Relaxed surfaces of Sr4PdCd3 (P4/mmm)

Miller indices refer to the conventional cell with roughly a = 4.0 Å, c = 16.0 Å. A slab's termination, or an adsorbate's site, needn't be the most stable one. Unless it was free, the lattice is the bulk crystal's, which may come from another functional.

A (104) slab (9 Cd, 3 Pd and 12 Sr atoms), relaxed in RPBE with the first 8 atoms held:
24
Lattice="4.028 0 0 0 23.0736 0 0 0 21.5065" pbc="T T F"
Sr 0 21.565 10.583
Cd 2.014 1.448 10.654
Sr 0 4.386 10.707
Cd 2.014 7.318 10.753
Sr 0 10.249 10.8
Pd 2.014 18.855 10.753
Cd 2.014 13.188 10.853
Sr 0 16.145 10.923
Sr 0 1.005 7.688
Cd 2.014 4.092 7.815
Sr 0 7.202 7.83
Cd 2.014 10.188 7.906
Sr 0 13.174 7.978
Cd 2.014 16.155 8.025
Sr 0 19.107 8.001
Pd 2.014 21.672 8.223
Pd 2.014 16.037 13.284
Sr 0 1.461 13.528
Sr 0 18.602 13.505
Cd 2.014 21.554 13.481
Cd 2.014 4.448 13.601
Sr 0 7.434 13.677
Cd 2.014 10.543 13.691
Sr 0 13.63 13.819

A (104) slab with N added as an adsorbate (18 Cd, 1 N, 6 Pd and 24 Sr atoms), relaxed in RPBE with the first 32 atoms held:
49
Lattice="8.056 0 0 0 23.0736 0 0 0 21.5065" pbc="T T F"
Sr 0 1.005 6.438
Sr 4.028 1.005 6.438
Cd 2.014 4.092 6.565
Cd 6.042 4.092 6.565
Sr 0 7.202 6.58
Sr 4.028 7.202 6.58
Cd 2.014 10.188 6.656
Cd 6.042 10.188 6.656
Sr 0 13.174 6.728
Sr 4.028 13.174 6.728
Cd 2.014 16.155 6.775
Cd 6.042 16.155 6.775
Sr 0 19.107 6.751
Sr 4.028 19.107 6.751
Pd 2.014 21.672 6.973
Pd 6.042 21.672 6.973
Sr 0 21.565 9.333
Sr 4.028 21.565 9.333
Cd 2.014 1.448 9.404
Cd 6.042 1.448 9.404
Sr 0 4.386 9.457
Sr 4.028 4.386 9.457
Cd 2.014 7.318 9.503
Cd 6.042 7.318 9.503
Sr 0 10.249 9.55
Sr 4.028 10.249 9.55
Pd 2.014 18.855 9.503
Pd 6.042 18.855 9.503
Cd 2.014 13.188 9.603
Cd 6.042 13.188 9.603
Sr 0 16.145 9.673
Sr 4.028 16.145 9.673
N 0 16.128 12.109
Pd 2.205 16.08 12.189
Pd 5.851 16.08 12.189
Cd 1.978 21.611 12.221
Cd 6.078 21.611 12.221
Sr 0 1.503 12.313
Sr 4.028 1.471 12.31
Cd 2.042 4.482 12.346
Cd 6.014 4.482 12.346
Sr 0 18.557 12.273
Sr 4.028 18.658 12.265
Cd 1.959 10.565 12.424
Cd 6.097 10.565 12.424
Sr 0 7.428 12.453
Sr 4.028 7.465 12.452
Sr 4.028 13.62 12.636
Sr 0 13.784 12.684

A (104) slab with N added as an adsorbate (18 Cd, 1 N, 6 Pd and 24 Sr atoms), relaxed in RPBE with the first 32 atoms held:
49
Lattice="8.056 0 0 0 23.0736 0 0 0 21.5065" pbc="T T F"
Sr 0 1.005 6.438
Sr 4.028 1.005 6.438
Cd 2.014 4.092 6.565
Cd 6.042 4.092 6.565
Sr 0 7.202 6.58
Sr 4.028 7.202 6.58
Cd 2.014 10.188 6.656
Cd 6.042 10.188 6.656
Sr 0 13.174 6.728
Sr 4.028 13.174 6.728
Cd 2.014 16.155 6.775
Cd 6.042 16.155 6.775
Sr 0 19.107 6.751
Sr 4.028 19.107 6.751
Pd 2.014 21.672 6.973
Pd 6.042 21.672 6.973
Sr 0 21.565 9.333
Sr 4.028 21.565 9.333
Cd 2.014 1.448 9.404
Cd 6.042 1.448 9.404
Sr 0 4.386 9.457
Sr 4.028 4.386 9.457
Cd 2.014 7.318 9.503
Cd 6.042 7.318 9.503
Sr 0 10.249 9.55
Sr 4.028 10.249 9.55
Pd 2.014 18.855 9.503
Pd 6.042 18.855 9.503
Cd 2.014 13.188 9.603
Cd 6.042 13.188 9.603
Sr 0 16.145 9.673
Sr 4.028 16.145 9.673
Pd 2.089 16.073 12.032
Pd 5.967 16.073 12.032
N 0 4.421 12.065
Sr 4.028 18.751 12.194
Sr 4.028 1.265 12.305
Cd 2.337 4.445 12.327
Cd 5.719 4.445 12.327
Sr 0 18.555 12.269
Cd 1.717 21.666 12.303
Cd 6.339 21.666 12.303
Sr 0 1.987 12.358
Sr 0 6.865 12.415
Sr 4.028 7.632 12.462
Cd 1.78 10.581 12.497
Cd 6.276 10.581 12.497
Sr 4.028 13.565 12.567
Sr 0 13.789 12.646

A (104) slab with N added as an adsorbate (18 Cd, 1 N, 6 Pd and 24 Sr atoms), relaxed in RPBE with the first 32 atoms held:
49
Lattice="8.056 0 0 0 23.0736 0 0 0 21.5065" pbc="T T F"
Sr 0 1.005 6.438
Sr 4.028 1.005 6.438
Cd 2.014 4.092 6.565
Cd 6.042 4.092 6.565
Sr 0 7.202 6.58
Sr 4.028 7.202 6.58
Cd 2.014 10.188 6.656
Cd 6.042 10.188 6.656
Sr 0 13.174 6.728
Sr 4.028 13.174 6.728
Cd 2.014 16.155 6.775
Cd 6.042 16.155 6.775
Sr 0 19.107 6.751
Sr 4.028 19.107 6.751
Pd 2.014 21.672 6.973
Pd 6.042 21.672 6.973
Sr 0 21.565 9.333
Sr 4.028 21.565 9.333
Cd 2.014 1.448 9.404
Cd 6.042 1.448 9.404
Sr 0 4.386 9.457
Sr 4.028 4.386 9.457
Cd 2.014 7.318 9.503
Cd 6.042 7.318 9.503
Sr 0 10.249 9.55
Sr 4.028 10.249 9.55
Pd 2.014 18.855 9.503
Pd 6.042 18.855 9.503
Cd 2.014 13.188 9.603
Cd 6.042 13.188 9.603
Sr 0 16.145 9.673
Sr 4.028 16.145 9.673
N 2.014 9.01 11.223
Pd 2.014 16.212 12.043
Pd 6.042 16.21 12.042
Sr 4.031 18.72 12.224
Sr 8.053 18.72 12.224
Cd 2.014 21.715 12.235
Cd 6.042 21.706 12.245
Sr 4.029 1.59 12.315
Sr 8.055 1.59 12.315
Cd 2.014 4.665 12.31
Cd 6.042 4.708 12.288
Sr 0.146 7.816 12.334
Sr 3.882 7.816 12.334
Cd 6.042 10.885 12.436
Cd 2.014 11.018 12.37
Sr 0.006 13.877 12.687
Sr 4.022 13.877 12.687

A (104) slab (18 Cd, 6 Pd and 24 Sr atoms), relaxed in RPBE with the first 32 atoms held:
48
Lattice="8.056 0 0 0 23.0736 0 0 0 21.5065" pbc="T T F"
Sr 0 1.005 6.438
Sr 4.028 1.005 6.438
Cd 2.014 4.092 6.565
Cd 6.042 4.092 6.565
Sr 0 7.202 6.58
Sr 4.028 7.202 6.58
Cd 2.014 10.188 6.656
Cd 6.042 10.188 6.656
Sr 0 13.174 6.728
Sr 4.028 13.174 6.728
Cd 2.014 16.155 6.775
Cd 6.042 16.155 6.775
Sr 0 19.107 6.751
Sr 4.028 19.107 6.751
Pd 2.014 21.672 6.973
Pd 6.042 21.672 6.973
Sr 0 21.565 9.333
Sr 4.028 21.565 9.333
Cd 2.014 1.448 9.404
Cd 6.042 1.448 9.404
Sr 0 4.386 9.457
Sr 4.028 4.386 9.457
Cd 2.014 7.318 9.503
Cd 6.042 7.318 9.503
Sr 0 10.249 9.55
Sr 4.028 10.249 9.55
Pd 2.014 18.855 9.503
Pd 6.042 18.855 9.503
Cd 2.014 13.188 9.603
Cd 6.042 13.188 9.603
Sr 0 16.145 9.673
Sr 4.028 16.145 9.673
Pd 2.011 16.061 12.031
Pd 6.045 16.061 12.031
Sr 0 18.635 12.241
Sr 4.028 18.63 12.244
Cd 2.02 21.589 12.23
Cd 6.036 21.589 12.23
Sr 0 1.475 12.309
Sr 4.028 1.482 12.309
Cd 2.007 4.483 12.345
Cd 6.049 4.483 12.345
Cd 2.022 10.593 12.444
Cd 6.034 10.593 12.444
Sr 0 7.458 12.456
Sr 4.028 7.451 12.456
Sr 0 13.669 12.603
Sr 4.028 13.677 12.606

A (103) slab (12 Cd, 4 Pd and 16 Sr atoms), relaxed in r2SCAN+rVV10 with the first 12 atoms held:
32
Lattice="3.8937 0 0 0 19.7077 0 0 0 27.5913" pbc="T T F"
Cd 1.947 0.622 11.523
Sr 0 17.515 11.869
Cd 1.947 14.694 12.209
Sr 0 11.889 12.562
Pd 1.947 9.322 13.091
Sr 0 6.756 13.619
Cd 1.947 3.95 13.972
Sr 0 1.129 14.313
Cd 1.947 18.022 14.659
Sr 0 15.207 15.005
Cd 1.947 12.386 15.345
Sr 0 9.581 15.698
Sr 0 6.173 8.021
Cd 1.947 9.776 8.013
Cd 1.947 3.245 8.416
Sr 0 0.229 8.712
Cd 1.947 16.884 9.188
Sr 0 13.815 9.328
Pd 1.947 11.573 10.13
Sr 0 9.078 10.596
Cd 1.947 6.24 10.811
Sr 0 3.454 11.139
Sr 0 4.623 16.559
Pd 1.947 7.243 16.856
Cd 1.947 1.819 17.274
Sr 0 18.532 17.522
Cd 1.947 15.566 17.709
Sr 0 12.69 18.189
Cd 1.947 9.721 18.355
Pd 1.947 4.598 18.814
Sr 0 7.058 19.276
Sr 0 2.647 19.925

A (103) slab (18 Cd, 6 Pd and 24 Sr atoms), relaxed in r2SCAN+rVV10 with the first 12 atoms held:
48
Lattice="3.8937 0 0 0 19.7077 0 0 0 33.8634" pbc="T T F"
Cd 1.947 18.022 14.659
Sr 0 15.207 15.005
Cd 1.947 12.386 15.345
Sr 0 9.581 15.698
Pd 1.947 7.014 16.227
Sr 0 4.448 16.755
Cd 1.947 1.643 17.108
Sr 0 18.529 17.449
Cd 1.947 15.714 17.795
Sr 0 12.899 18.141
Cd 1.947 10.078 18.482
Sr 0 7.273 18.834
Cd 1.947 10.906 7.91
Sr 0 5.843 7.985
Cd 1.947 3.017 8.463
Sr 0 0.113 8.612
Sr 0 13.831 9.135
Cd 1.947 16.848 9.17
Sr 0 9.263 10.324
Pd 1.947 11.895 10.432
Cd 1.947 6.408 10.71
Sr 0 3.498 11.148
Cd 1.947 0.622 11.375
Sr 0 17.475 11.824
Cd 1.947 14.545 11.903
Sr 0 11.872 12.751
Pd 1.947 9.32 12.921
Sr 0 6.82 13.547
Cd 1.947 3.99 13.99
Sr 0 1.13 14.269
Pd 1.947 4.688 19.301
Sr 0 2.181 19.808
Cd 1.947 18.985 20.061
Sr 0 16.18 20.673
Cd 1.947 13.362 21.083
Sr 0 10.547 21.335
Cd 1.947 7.762 21.735
Sr 0 4.913 21.934
Sr 0 19.696 22.719
Pd 1.947 2.605 23.06
Cd 1.947 16.912 23.613
Sr 0 13.9 23.917
Cd 1.947 10.928 24.037
Sr 0 8.042 24.534
Cd 1.947 5.087 24.582
Pd 1.947 19.661 24.983
Sr 0 2.411 25.478
Sr 0 17.798 26.218

A (104) slab (12 Cd, 4 Pd and 16 Sr atoms), relaxed in r2SCAN+rVV10 with the first 16 atoms held:
32
Lattice="3.8937 0 0 0 22.2378 0 0 0 24.0603" pbc="T T F"
Cd 1.947 1.352 10.526
Sr 0 20.763 10.479
Sr 0 4.193 10.586
Cd 1.947 7.028 10.641
Pd 1.947 18.147 10.641
Sr 0 9.864 10.695
Cd 1.947 12.705 10.755
Sr 0 15.532 10.802
Sr 0 18.035 13.258
Cd 1.947 20.862 13.305
Sr 0 1.466 13.365
Cd 1.947 4.301 13.42
Pd 1.947 15.42 13.42
Sr 0 7.136 13.474
Cd 1.947 9.978 13.535
Sr 0 12.805 13.581
Sr 0 1.114 7.634
Sr 0 7.018 7.782
Cd 1.947 4.065 7.853
Sr 0 12.795 7.896
Sr 0 18.505 7.86
Cd 1.947 9.923 7.983
Cd 1.947 15.718 8.14
Pd 1.947 21.056 8.239
Pd 1.947 12.511 15.822
Cd 1.947 17.849 15.92
Cd 1.947 1.407 16.078
Cd 1.947 7.265 16.207
Sr 0 15.062 16.2
Sr 0 20.772 16.164
Sr 0 4.312 16.278
Sr 0 10.215 16.427

A (111) slab (24 Cd, 8 Pd and 32 Sr atoms), relaxed in r2SCAN+rVV10 with the first 22 atoms held:
64
Lattice="11.0131 0 0 2.7533 16.1097 0 0 0 26.2511" pbc="T T F"
Sr 5.507 4.847 11.417
Sr 11.013 4.847 11.417
Cd 2.753 6.878 11.769
Cd 8.26 6.878 11.769
Sr 5.507 8.91 12.122
Sr 11.013 8.91 12.122
Cd 2.753 10.95 12.475
Cd 8.26 10.95 12.475
Sr 5.507 12.97 12.826
Sr 11.013 12.97 12.826
Pd 2.753 14.698 13.126
Pd 8.26 14.698 13.126
Sr 2.753 0.316 13.425
Sr 8.26 0.316 13.425
Cd 5.507 2.336 13.776
Cd 11.013 2.336 13.776
Sr 2.753 4.376 14.13
Sr 8.26 4.376 14.13
Cd 5.507 6.408 14.482
Cd 11.013 6.408 14.482
Sr 2.753 8.44 14.834
Sr 8.26 8.44 14.834
Sr 8.111 0.748 8.041
Pd 10.977 0.175 8.067
Sr 2.85 0.572 8.113
Cd 11 2.878 8.547
Sr 2.702 5.227 8.504
Sr 8.28 5.2 8.545
Cd 5.458 3.047 8.606
Cd 5.496 7.186 9.15
Cd 11.006 7.398 9.182
Sr 2.848 9.39 9.27
Sr 8.156 9.382 9.283
Sr 2.562 13.557 9.812
Cd 11.019 11.227 9.866
Cd 5.48 11.743 9.86
Sr 8.417 13.45 10.052
Pd 5.553 14.8 10.47
Pd 10.968 15.361 10.614
Sr 11.072 0.735 10.938
Sr 5.446 0.751 10.943
Cd 8.243 2.681 10.883
Cd 2.771 2.843 10.87
Sr 2.814 12.535 15.308
Sr 8.201 12.551 15.313
Cd 5.489 10.444 15.381
Cd 11.03 10.605 15.368
Pd 11.059 14.035 15.637
Pd 5.46 14.596 15.781
Sr 13.609 15.946 16.199
Cd 2.78 1.543 16.391
Cd 8.254 2.059 16.385
Sr 8.451 15.839 16.439
Sr 5.412 3.896 16.981
Sr 11.117 3.904 16.968
Cd 8.267 5.889 17.069
Cd 2.764 6.1 17.101
Cd 2.802 10.24 17.645
Sr 5.558 8.059 17.747
Sr 10.993 8.086 17.706
Cd 8.273 10.409 17.704
Sr 5.41 12.714 18.138
Sr 11.162 12.539 18.211
Pd 8.296 13.111 18.184

A (105) slab (30 Cd, 10 Pd and 40 Sr atoms), relaxed in r2SCAN+rVV10 with the first 26 atoms held:
80
Lattice="3.8937 0 0 0 50.2382 0 0 0 27.7022" pbc="T T F"
Cd 1.947 16.96 11.879
Cd 1.947 42.08 11.879
Sr 0 19.778 12.253
Sr 0 44.897 12.253
Cd 1.947 22.589 12.621
Cd 1.947 47.709 12.621
Sr 0 0.282 12.989
Sr 0 25.401 12.989
Cd 1.947 3.099 13.363
Cd 1.947 28.219 13.363
Sr 0 5.904 13.722
Sr 0 31.023 13.722
Pd 1.947 8.521 13.851
Pd 1.947 33.64 13.851
Sr 0 11.138 13.98
Sr 0 36.257 13.98
Cd 1.947 13.943 14.339
Cd 1.947 39.062 14.339
Sr 0 16.76 14.713
Sr 0 41.879 14.713
Cd 1.947 19.572 15.081
Cd 1.947 44.691 15.081
Sr 0 22.383 15.449
Sr 0 47.503 15.449
Cd 1.947 0.082 15.824
Cd 1.947 25.201 15.824
Cd 1.947 3.262 8.043
Sr 0 6.529 8.118
Sr 0 32.026 8.116
Sr 0 12.335 8.434
Sr 0 37.628 8.532
Cd 1.947 9.474 8.63
Cd 1.947 34.835 8.723
Sr 0 16.915 9.001
Sr 0 42.206 9.043
Pd 1.947 14.588 9.468
Cd 1.947 19.827 9.529
Cd 1.947 45.151 9.533
Pd 1.947 39.937 9.578
Sr 0 22.792 9.766
Sr 0 48.086 9.763
Cd 1.947 0.809 9.981
Cd 1.947 25.619 10.299
Sr 0 28.523 10.471
Sr 0 3.525 10.658
Pd 1.947 11.556 10.723
Cd 1.947 31.322 10.808
Cd 1.947 6.337 10.935
Pd 1.947 36.723 10.889
Sr 0 9.067 11.246
Sr 0 34.146 11.304
Sr 0 14.032 11.658
Sr 0 39.205 11.709
Sr 0 3.01 16.044
Sr 0 28.076 15.993
Sr 0 33.134 16.398
Sr 0 7.975 16.456
Cd 1.947 10.705 16.767
Pd 1.947 30.557 16.813
Cd 1.947 35.958 16.894
Pd 1.947 5.486 16.98
Sr 0 13.517 17.044
Sr 0 38.757 17.231
Cd 1.947 41.661 17.403
Cd 1.947 16.233 17.722
Sr 0 19.194 17.939
Sr 0 44.488 17.937
Pd 1.947 27.343 18.124
Pd 1.947 2.454 18.234
Cd 1.947 22.129 18.169
Cd 1.947 47.453 18.173
Sr 0 0.127 18.701
Sr 0 25.074 18.659
Cd 1.947 32.445 18.979
Cd 1.947 7.568 19.072
Sr 0 29.652 19.17
Sr 0 4.707 19.268
Sr 0 10.513 19.584
Sr 0 35.254 19.586
Cd 1.947 13.78 19.659

A (105) slab (15 Cd, 5 Pd and 20 Sr atoms), relaxed in r2SCAN+rVV10 with the first 15 atoms held:
40
Lattice="3.8937 0 0 0 25.1191 0 0 0 27.3434" pbc="T T F"
Cd 1.947 9.135 11.645
Sr 0 11.94 12.004
Pd 1.947 14.557 12.133
Sr 0 17.174 12.262
Cd 1.947 19.978 12.621
Sr 0 22.795 12.995
Cd 1.947 0.488 13.363
Sr 0 3.3 13.731
Cd 1.947 6.117 14.106
Sr 0 8.922 14.464
Pd 1.947 11.539 14.593
Sr 0 14.156 14.723
Cd 1.947 16.96 15.081
Sr 0 19.778 15.456
Cd 1.947 22.589 15.824
Cd 1.947 0.368 8.037
Sr 0 3.669 8.046
Cd 1.947 6.507 8.574
Sr 0 9.451 8.814
Cd 1.947 12.345 9.346
Sr 0 15.191 9.429
Sr 0 20.086 9.713
Cd 1.947 23.123 10.012
Pd 1.947 17.731 10.081
Sr 0 0.803 10.654
Cd 1.947 3.64 10.867
Sr 0 6.371 11.285
Sr 0 0.306 16.22
Sr 0 5.94 16.706
Cd 1.947 3.156 16.798
Pd 1.947 8.391 17.309
Sr 0 10.98 17.31
Cd 1.947 13.813 17.374
Sr 0 16.648 17.928
Cd 1.947 19.523 18.152
Sr 0 22.355 18.688
Pd 1.947 5.324 18.892
Cd 1.947 0.196 18.956
Sr 0 3.089 19.587
Sr 0 7.662 19.736

A (103) slab (24 Cd, 8 Pd and 32 Sr atoms), relaxed in r2SCAN+rVV10 with the first 24 atoms held:
64
Lattice="3.8937 0 0 0 39.4153 0 0 0 27.9441" pbc="T T F"
Sr 0 17.515 11.869
Sr 0 37.223 11.869
Cd 1.947 14.694 12.209
Cd 1.947 34.401 12.209
Sr 0 11.889 12.562
Sr 0 31.596 12.562
Pd 1.947 9.322 13.091
Pd 1.947 29.03 13.091
Sr 0 6.756 13.619
Sr 0 26.463 13.619
Cd 1.947 3.95 13.972
Cd 1.947 23.658 13.972
Sr 0 1.129 14.313
Sr 0 20.837 14.313
Cd 1.947 18.022 14.659
Cd 1.947 37.73 14.659
Sr 0 15.207 15.005
Sr 0 34.915 15.005
Cd 1.947 12.386 15.345
Cd 1.947 32.094 15.345
Sr 0 9.581 15.698
Sr 0 29.288 15.698
Pd 1.947 7.014 16.227
Pd 1.947 26.722 16.227
Sr 0 6.226 7.978
Cd 1.947 9.719 8.014
Sr 0 25.366 8.001
Cd 1.947 3.333 8.422
Cd 1.947 22.571 8.527
Sr 0 0.331 8.633
Sr 0 19.71 8.645
Cd 1.947 16.735 9.234
Cd 1.947 36.818 9.158
Sr 0 13.733 9.298
Sr 0 33.805 9.381
Pd 1.947 11.522 10.131
Sr 0 28.933 10.314
Pd 1.947 31.639 10.316
Sr 0 9.066 10.605
Cd 1.947 26.075 10.709
Cd 1.947 6.22 10.774
Sr 0 3.456 11.142
Sr 0 23.172 11.172
Cd 1.947 0.61 11.433
Cd 1.947 20.324 11.401
Sr 0 4.459 16.504
Sr 0 24.184 16.532
Cd 1.947 1.753 17.308
Cd 1.947 21.429 17.276
Sr 0 18.38 17.535
Sr 0 38.261 17.53
Cd 1.947 15.487 17.696
Cd 1.947 35.382 17.669
Sr 0 12.683 18.204
Sr 0 32.583 18.183
Cd 1.947 9.793 18.347
Cd 1.947 29.775 18.33
Pd 1.947 24.655 18.73
Pd 1.947 4.519 18.762
Sr 0 7.048 18.924
Sr 0 27.016 18.88
Sr 0 2.634 19.944
Cd 1.947 20.025 19.895
Sr 0 22.831 20.111

A (102) slab (9 Cd, 3 Pd and 12 Sr atoms), relaxed in r2SCAN+rVV10 with the first 10 atoms held:
24
Lattice="3.8937 0 0 0 17.6801 0 0 0 25.7424" pbc="T T F"
Cd 1.947 16.808 11.051
Cd 1.947 8.262 11.196
Sr 0 14.109 11.896
Sr 0 5.546 12.032
Cd 1.947 2.837 12.871
Pd 1.947 11.677 12.871
Sr 0 0.129 13.711
Sr 0 9.245 13.847
Cd 1.947 15.093 14.547
Cd 1.947 6.547 14.691
Cd 1.947 11.099 7.801
Sr 0 7.684 8.422
Sr 0 15.163 8.404
Cd 1.947 4.911 9.383
Pd 1.947 13.235 9.572
Sr 0 1.934 10.079
Sr 0 10.959 10.464
Sr 0 12.396 15.278
Sr 0 3.741 15.663
Pd 1.947 10.119 16.171
Cd 1.947 0.764 16.359
Sr 0 8.192 17.338
Sr 0 15.671 17.32
Cd 1.947 12.256 17.942

A (212) slab (21 Cd, 7 Pd and 28 Sr atoms), relaxed in r2SCAN+rVV10 with the first 20 atoms held:
56
Lattice="8.7066 0 0 1.7413 16.2503 0 0 0 27.2357" pbc="T T F"
Sr 5.224 7.977 11.508
Pd 2.612 2.053 11.917
Cd 7.836 10.178 11.917
Sr 1.741 12.378 12.326
Sr 5.224 3.952 12.392
Cd 4.353 14.587 12.732
Cd 7.836 6.141 12.803
Sr 5.224 0.526 13.143
Sr 1.741 8.35 13.209
Pd 7.836 2.426 13.618
Cd 4.353 10.551 13.618
Sr 6.965 12.752 14.026
Sr 1.741 4.325 14.092
Cd 9.577 14.96 14.433
Cd 4.353 6.515 14.503
Sr 1.741 0.899 14.844
Sr 6.965 8.723 14.91
Pd 4.353 2.799 15.319
Cd 9.577 10.924 15.319
Sr 3.483 13.125 15.727
Sr 9.05 15.951 7.89
Sr 3.655 7.453 7.973
Cd 6.94 2.968 8.388
Cd 6.208 9.439 8.751
Sr 8.875 11.539 8.781
Pd 0.699 1.574 8.929
Sr 3.448 3.227 8.958
Cd 5.991 5.51 9.416
Cd 2.411 13.874 9.494
Sr 8.72 7.516 9.714
Sr 5.02 15.949 9.699
Pd 5.934 1.109 10.166
Cd 2.62 9.745 10.227
Sr 5.173 12.031 10.52
Cd 7.879 14.396 10.744
Sr 8.803 3.68 10.892
Cd 2.707 5.868 10.967
Sr 8.685 0.211 11.535
Sr 6.987 4.641 15.7
Sr 6.869 1.172 16.343
Cd 6 15.234 16.268
Cd 0.827 6.706 16.491
Sr 3.533 9.071 16.715
Cd 6.087 11.356 17.009
Pd 1.032 3.743 17.07
Sr 3.687 5.153 17.537
Sr 8.694 13.586 17.522
Cd 6.295 7.228 17.742
Cd 2.716 15.592 17.82
Sr 3.517 1.624 18.278
Pd 6.267 3.277 18.307
Sr 8.538 9.563 18.455
Cd 2.499 11.663 18.485
Cd 8.732 1.884 18.848
Sr 8.363 5.151 19.346
Sr 5.051 13.649 19.263

A (106) slab (15 Cd, 5 Pd and 20 Sr atoms), relaxed in r2SCAN+rVV10 with the first 17 atoms held:
40
Lattice="3.8937 0 0 0 28.2443 0 0 0 27.9274" pbc="T T F"
Sr 0 15.442 11.821
Sr 0 1.493 12.076
Pd 1.947 4.089 12.433
Cd 1.947 18.211 12.433
Sr 0 6.685 12.79
Sr 0 20.98 13.044
Cd 1.947 9.447 13.391
Cd 1.947 23.754 13.663
Sr 0 12.221 14.01
Sr 0 26.517 14.265
Pd 1.947 0.868 14.621
Cd 1.947 14.99 14.621
Sr 0 3.464 14.978
Sr 0 17.76 15.233
Cd 1.947 6.227 15.579
Cd 1.947 20.533 15.851
Sr 0 9.001 16.198
Sr 0 8.335 7.667
Sr 0 12.888 8.166
Pd 1.947 10.608 8.678
Cd 1.947 15.693 9.095
Sr 0 18.633 9.568
Sr 0 4.891 9.833
Pd 1.947 7.399 10.03
Cd 1.947 21.376 10.375
Sr 0 9.853 10.814
Sr 0 24.215 10.832
Cd 1.947 12.656 10.956
Cd 1.947 26.942 11.618
Pd 1.947 25.882 16.432
Sr 0 23.484 16.583
Cd 1.947 11.642 16.861
Sr 0 0.065 17.252
Sr 0 14.42 17.3
Cd 1.947 2.892 17.6
Cd 1.947 17.052 18.164
Sr 0 5.698 18.383
Cd 1.947 8.6 18.864
Sr 0 11.355 19.681
Cd 1.947 14.5 19.965

A (213) slab (21 Cd, 7 Pd and 28 Sr atoms), relaxed in r2SCAN+rVV10 with the first 20 atoms held:
56
Lattice="8.7066 0 0 -1.7413 16.7102 0 0 0 26.7923" pbc="T T F"
Cd 4.353 11.621 11.37
Sr 6.965 13.852 11.553
Cd 0.871 16.091 11.732
Sr 5.224 1.6 11.919
Pd 7.836 3.538 12.197
Sr 1.741 5.477 12.476
Cd 4.353 7.696 12.662
Sr 6.965 9.935 12.842
Cd 0.871 12.166 13.024
Sr 3.483 14.397 13.207
Cd 6.095 16.635 13.387
Sr 1.741 2.145 13.573
Pd 4.353 4.083 13.851
Sr 6.965 6.021 14.13
Cd 0.871 8.241 14.316
Sr 3.483 10.479 14.496
Cd 6.095 12.71 14.678
Sr 0 14.941 14.861
Cd 4.353 0.469 15.041
Sr 6.965 2.689 15.227
Sr 0.246 8.538 7.726
Sr 5.453 12.722 8.105
Cd 2.795 10.595 8.334
Cd 3.527 4.09 8.44
Sr 3.687 0.682 8.563
Cd -0.845 15.106 8.633
Sr -0.031 4.416 9.101
Pd 5.899 2.744 9.221
Cd 2.536 6.691 9.367
Sr 5.265 8.736 9.43
Cd -0.84 11.015 9.732
Sr 1.714 13.31 9.811
Cd 4.375 15.402 10.047
Sr 8.572 1.041 10.299
Pd 2.462 2.764 10.599
Cd 7.929 7.226 10.857
Sr 5.276 5.01 10.997
Sr 1.78 9.376 11.232
Sr 3.655 6.617 15.616
Pd 0.781 4.896 15.708
Cd 6.07 9.053 15.905
Sr 0.152 11.059 16.308
Cd 2.6 13.496 16.431
Cd 0.898 0.988 16.641
Sr 3.353 3.304 16.66
Sr 5.217 15.652 16.701
Pd 6.25 4.753 17.245
Sr -0.471 7.245 17.519
Cd 2.699 8.73 17.83
Cd -0.891 13.837 17.814
Sr 5.01 11.582 17.931
Pd 2.098 5.952 17.98
Cd 5.833 2.154 18.345
Sr 1.607 16.239 18.328
Sr 0.142 3.641 18.657
Sr 4.628 5.814 19.422

A (001) slab (3 Cd, 1 Pd and 4 Sr atoms), relaxed in r2SCAN+rVV10 with the first 3 atoms held:
8
Lattice="3.8937 0 0 0 3.8937 0 0 0 29.2225" pbc="T T F"
Cd 1.947 1.947 11.832
Sr 0 0 13.894
Cd 1.947 1.947 15.965
Cd 1.947 1.947 7.658
Sr 0 0 9.737
Sr 0 0 18.053
Pd 1.947 1.947 19.929
Sr 0 0 21.548
